Relaxed crystal structures

Tl2InAlSe4 (I-42m), relaxed in r2SCAN+rVV10:
{"group": "I-42m", "cell": {"a": 8.065, "c": 6.621}, "sites": [["Al", "2a", 0, 0, 0], ["In", "2b", 0, 0, 0.5], ["Tl", "4c", 0, 0.5, 0], ["Se", "8i", 0.1658, 0.1658, 0.2286]]}

Tl2ScInSe4 (P2/m), relaxed in r2SCAN+rVV10:
{"group": "P2/m", "cell": {"a": 6.935, "b": 3.965, "c": 7.999, "beta": 107.07}, "sites": [["Sc", "1a", 0, 0, 0], ["In", "1e", 0.5, 0.5, 0], ["Tl", "1f", 0, 0.5, 0.5], ["Tl", "1g", 0.5, 0, 0.5], ["Se", "2m", 0.7353, 0, 0.1976], ["Se", "2n", 0.2265, 0.5, 0.1983]]}

Tl2InGaSe4 (I-42m), relaxed in r2SCAN+rVV10:
{"group": "I-42m", "cell": {"a": 8.041, "c": 6.654}, "sites": [["Ga", "2a", 0, 0, 0], ["In", "2b", 0, 0, 0.5], ["Tl", "4c", 0, 0.5, 0], ["Se", "8i", 0.1669, 0.1669, 0.2307]]}
